Relaxed crystal structures

NbZn3 (Pm-3m), relaxed in PBEsol:
{"group": "Pm-3m", "cell": {"a": 3.877}, "sites": [["Zn", "3c", 0, 0.5, 0.5], ["Nb", "1a", 0, 0, 0]]}

YbAl3 (Pm-3m), relaxed in PBEsol:
{"group": "Pm-3m", "cell": {"a": 4.179}, "sites": [["Al", "3c", 0, 0.5, 0.5], ["Yb", "1a", 0, 0, 0]]}

CaTl3 (Pm-3m), relaxed in PBEsol:
{"group": "Pm-3m", "cell": {"a": 4.766}, "sites": [["Tl", "3c", 0, 0.5, 0.5], ["Ca", "1a", 0, 0, 0]]}

SrCa3 (Pm-3m), relaxed in PBEsol:
{"group": "Pm-3m", "cell": {"a": 5.57}, "sites": [["Ca", "3c", 0, 0.5, 0.5], ["Sr", "1a", 0, 0, 0]]}
